Relaxed structures: P2/c InTaO4(110) on R-3c Ba3W2O9(01-12)

2 cells of InTaO4(110) on 1 of Ba3W2O9(01-12), with [1-10] along [01-1-1]; the film is strained by −0.9% and −2.6% in the plane and +2.0% along its normal. The learned potential PET-MAD placed the film on the substrate, for up to three pairs of terminations. DFT then relaxed up to 6 Å on each side of the interface, with the rest of the substrate held and the rest of the film rigid, and the same atoms of each slab alone.

The interface (24 Ba, 20 In, 152 O, 20 Ta and 16 W atoms), relaxed in r2SCAN+rVV10:
232
Lattice="7.4355 0 0 0 10.1004 0 0 0 56" pbc="T T F"
O 0.381 1.061 7.163
O 4.097 3.995 7.16
O 5.286 6.638 7.967
O 1.572 8.513 7.966
Ba 5.264 1.65 8.159
Ba 1.543 3.405 8.157
W 0.996 0.012 8.492
W 4.714 5.038 8.493
O 2.638 0.845 8.754
O 6.358 4.207 8.753
O 2.86 5.703 8.949
O 6.577 9.451 8.947
Ba 0.081 6.855 9.722
Ba 3.799 8.298 9.721
O 0.157 1.526 9.817
O 3.875 3.525 9.814
O 4.876 5.76 10.493
O 1.159 9.39 10.493
O 5.101 0.82 10.667
O 1.382 4.233 10.665
W 6.721 0.026 10.922
W 3.002 5.028 10.921
Ba 2.436 1.629 11.525
Ba 6.155 3.424 11.526
O 2.516 6.691 11.478
O 6.231 8.463 11.475
O 7.344 0.786 12.436
O 3.624 4.264 12.436
O 7.287 5.863 12.575
O 3.57 9.287 12.575
Ba 4.75 6.717 13.424
Ba 1.032 8.433 13.424
O 4.693 1.64 13.464
O 0.975 3.41 13.464
W 4.206 0 14.067
W 0.488 5.05 14.067
O 2.079 5.877 14.338
O 5.797 9.274 14.338
O 2.296 0.737 14.423
O 6.014 4.313 14.423
Ba 7.015 1.716 15.215
Ba 3.297 3.334 15.215
O 7.015 6.524 15.215
O 3.297 8.627 15.215
O 4.298 0.737 16.007
O 0.58 4.313 16.007
O 4.515 5.877 16.093
O 0.797 9.274 16.093
W 2.388 0 16.364
W 6.106 5.05 16.364
O 1.901 1.64 16.967
O 5.619 3.41 16.967
Ba 1.844 6.717 17.007
Ba 5.562 8.433 17.007
O 6.742 5.863 17.855
O 3.025 9.287 17.855
O 6.712 0.813 18.002
O 2.994 4.237 18.002
Ba 4.175 1.667 18.851
Ba 0.457 3.383 18.851
O 4.117 6.69 18.891
O 0.4 8.461 18.891
W 7.348 0 19.494
W 3.63 5.05 19.494
O 1.504 0.827 19.765
O 5.222 4.223 19.765
O 1.721 5.787 19.85
O 5.439 9.364 19.85
O 6.439 1.474 20.642
O 2.722 3.576 20.642
Ba 6.439 6.766 20.642
Ba 2.722 8.384 20.642
O 3.723 5.787 21.434
O 0.005 9.364 21.434
O 3.94 0.827 21.52
O 0.222 4.223 21.52
W 5.531 0 21.791
W 1.813 5.05 21.791
Ba 1.269 1.667 22.434
Ba 4.986 3.383 22.434
O 1.326 6.69 22.394
O 5.044 8.461 22.394
O 6.161 0.818 23.28
O 2.449 4.236 23.277
O 2.38 9.27 23.444
O 6.125 5.876 23.45
O 7.244 3.418 24.302
Ba 3.595 6.665 24.317
Ba 7.314 8.428 24.308
O 3.471 1.604 24.352
W 6.788 5.059 24.926
W 3.04 10.04 24.943
O 0.946 5.873 25.187
O 4.653 9.256 25.17
O 1.083 0.662 25.343
O 4.851 4.328 25.293
Ba 5.918 1.728 26.012
Ba 2.182 3.25 26.129
O 5.868 6.499 26.109
O 2.144 8.575 26.078
O 3.13 0.676 26.849
O 6.893 4.298 26.817
O 3.393 5.784 27.129
O 7.088 9.251 27.143
W 1.258 0.028 27.293
W 5.017 4.936 27.271
O 4.513 3.304 27.703
O 0.727 1.626 27.798
Ba 4.422 8.371 27.808
Ba 0.734 6.667 27.855
O 1.972 9.186 28.737
O 5.701 5.83 28.758
O 0.82 5.005 29.853
O 4.165 9.498 30.092
O 4 4.241 30.267
O 0.444 0.322 30.417
In 6.05 4.79 30.596
Ta 2.276 10.046 30.687
Ta 2.41 4.928 30.878
In 6.009 9.813 30.882
O 2.861 1.609 31.119
O 2.896 6.68 31.114
O 6.776 7.898 31.237
O 6.78 3.044 31.359
O 2.126 9.201 32.346
O 2.042 4.108 32.512
O 5.747 5.71 32.505
O 5.665 0.777 32.61
Ta 6.709 7.346 33.01
In 3.015 2.295 33.087
Ta 6.726 2.372 33.062
In 3.009 7.418 33.075
O 0.98 1.557 33.32
O 0.993 6.598 33.263
O 4.869 8.335 33.277
O 4.84 3.257 33.373
O 7.073 8.989 34.101
O 7.066 3.945 34.213
O 3.509 5.684 34.227
O 3.492 0.58 34.263
In 1.473 4.895 34.483
Ta 5.194 4.857 34.457
In 1.453 9.939 34.46
Ta 5.212 9.916 34.461
O 6.189 6.477 34.913
O 6.206 1.402 34.964
O 2.485 3.126 35.136
O 2.46 8.171 35.119
O 5.093 4.131 36.184
O 5.093 9.181 36.184
O 1.364 0.774 36.358
O 1.364 5.824 36.358
In 6.092 2.36 36.835
In 6.092 7.41 36.835
Ta 2.362 2.382 36.853
Ta 2.362 7.432 36.853
O 4.068 1.599 37.071
O 0.494 3.308 37.111
O 4.068 6.65 37.071
O 0.494 8.358 37.111
O 6.566 0.642 38.012
O 2.705 3.986 37.971
O 6.566 5.692 38.012
O 2.705 9.036 37.971
Ta 0.837 4.909 38.231
In 4.544 4.931 38.248
Ta 0.837 9.96 38.231
In 4.544 9.982 38.248
O 1.833 1.468 38.724
O 1.833 6.518 38.724
O 5.542 3.163 38.9
O 5.542 8.213 38.9
O 0.718 4.195 39.968
O 0.718 9.245 39.968
O 4.425 0.838 40.142
O 4.425 5.888 40.142
In 1.718 2.425 40.619
Ta 5.423 2.446 40.636
In 1.718 7.475 40.619
Ta 5.423 7.497 40.636
O 7.129 1.664 40.855
O 3.555 3.373 40.895
O 7.129 6.714 40.855
O 3.555 8.423 40.895
O 2.191 0.706 41.796
O 5.766 4.051 41.755
O 2.191 5.756 41.796
O 5.766 9.101 41.755
In 0.169 4.996 42.032
Ta 3.898 4.974 42.015
In 0.169 10.046 42.032
Ta 3.898 10.024 42.015
O 4.894 1.533 42.508
O 4.894 6.583 42.508
O 1.167 3.227 42.683
O 1.167 8.277 42.683
O 3.799 4.212 43.734
O 3.799 9.262 43.734
O 0.067 0.909 43.915
O 0.067 5.959 43.915
Ta 1.057 2.506 44.414
In 4.807 2.452 44.401
In 4.807 7.502 44.401
Ta 1.057 7.556 44.414
O 2.75 1.692 44.618
O 2.75 6.742 44.618
O 6.62 3.426 44.709
O 6.62 8.476 44.709
O 5.28 0.734 45.541
O 1.413 4.122 45.502
O 5.28 5.785 45.541
O 1.413 9.172 45.502
In 3.278 4.992 45.74
In 3.278 10.042 45.74
Ta 7.007 0 45.809
Ta 7.007 5.05 45.809
O 0.508 1.656 46.331
O 0.508 6.706 46.331
O 4.105 3.149 46.45
O 4.105 8.199 46.45
O 6.956 4.469 47.547
O 6.956 9.519 47.547
O 3.458 0.592 47.699
O 3.458 5.642 47.699
Ta 3.841 2.315 48.096
Ta 3.841 7.365 48.096
In 0.133 2.616 48.182
In 0.133 7.667 48.182
O 5.584 2.303 48.846
O 2.131 2.817 48.782
O 5.584 7.353 48.846
O 2.131 7.867 48.782

The strained slab of P2/c InTaO4(110) alone (20 In, 80 O and 20 Ta atoms), relaxed in r2SCAN+rVV10:
120
Lattice="7.4355 0 0 0 10.1004 0 0 0 32" pbc="T T F"
O 4.136 4.508 6.645
O 0.68 5.032 6.572
O 4.136 9.56 6.645
O 0.68 10.082 6.572
In 6.133 4.73 7.234
In 6.132 9.778 7.234
Ta 2.422 5.009 7.328
Ta 2.422 10.06 7.328
O 2.807 1.682 7.725
O 2.807 6.732 7.725
O 6.746 2.878 7.876
O 6.745 7.926 7.876
O 2.155 4.189 8.978
O 2.155 9.239 8.978
O 5.759 0.636 9.1
O 5.759 5.686 9.101
Ta 6.698 2.294 9.617
Ta 6.698 7.344 9.617
In 2.989 2.341 9.685
In 2.989 7.391 9.686
O 0.987 1.553 9.882
O 4.853 3.22 9.921
O 0.987 6.603 9.882
O 4.853 8.271 9.921
O 7.083 3.909 10.729
O 7.083 8.96 10.728
O 3.517 0.598 10.818
O 3.517 5.648 10.818
Ta 5.209 4.83 11.018
In 1.463 4.885 11.031
In 1.463 9.936 11.031
Ta 5.209 9.881 11.018
O 6.201 1.38 11.51
O 6.201 6.43 11.51
O 2.472 3.124 11.699
O 2.472 8.175 11.699
O 5.098 4.113 12.751
O 5.098 9.163 12.751
O 1.369 0.756 12.925
O 1.369 5.806 12.925
In 6.097 2.342 13.402
Ta 2.367 2.364 13.419
Ta 2.367 7.414 13.419
In 6.097 7.393 13.402
O 4.073 1.582 13.638
O 4.073 6.632 13.638
O 0.499 3.29 13.678
O 0.499 8.341 13.678
O 2.71 3.968 14.538
O 2.71 9.019 14.538
O 6.571 0.624 14.579
O 6.571 5.674 14.579
Ta 0.842 4.892 14.798
In 4.548 4.914 14.815
Ta 0.842 9.942 14.798
In 4.548 9.964 14.815
O 1.838 1.45 15.291
O 1.838 6.501 15.291
O 5.547 3.145 15.466
O 5.547 8.195 15.466
O 0.723 4.178 16.535
O 0.723 9.228 16.535
O 4.429 0.821 16.709
O 4.429 5.871 16.709
In 1.722 2.407 17.185
Ta 5.428 2.429 17.203
In 1.722 7.457 17.185
Ta 5.428 7.479 17.203
O 7.134 1.646 17.422
O 7.134 6.697 17.422
O 3.56 3.355 17.461
O 3.56 8.405 17.461
O 5.771 4.033 18.321
O 5.771 9.083 18.321
O 2.196 0.688 18.363
O 2.196 5.739 18.363
In 0.174 4.978 18.599
Ta 3.903 4.956 18.581
In 0.174 10.028 18.599
Ta 3.903 10.007 18.581
O 4.899 1.515 19.075
O 4.899 6.565 19.075
O 1.172 3.209 19.25
O 1.172 8.26 19.25
O 3.804 4.194 20.3
O 3.804 9.245 20.3
O 0.072 0.891 20.482
O 0.072 5.941 20.482
In 4.812 2.434 20.967
Ta 1.062 2.488 20.981
Ta 1.062 7.538 20.981
In 4.812 7.485 20.967
O 2.755 1.674 21.185
O 2.755 6.725 21.185
O 6.624 3.409 21.276
O 6.624 8.459 21.276
O 5.285 0.717 22.108
O 1.418 4.104 22.069
O 5.285 5.767 22.108
O 1.418 9.154 22.069
In 3.282 4.974 22.306
In 3.282 10.024 22.306
Ta 7.012 5.033 22.375
Ta 7.012 10.083 22.375
O 0.513 1.638 22.898
O 0.513 6.688 22.898
O 4.11 3.131 23.017
O 4.11 8.181 23.017
O 6.96 4.451 24.114
O 6.96 9.501 24.114
O 3.463 0.574 24.266
O 3.463 5.624 24.266
Ta 3.846 2.298 24.663
In 0.137 2.599 24.749
Ta 3.846 7.348 24.663
In 0.137 7.649 24.749
O 2.136 2.799 25.349
O 2.136 7.85 25.349
O 5.588 2.285 25.413
O 5.588 7.336 25.413
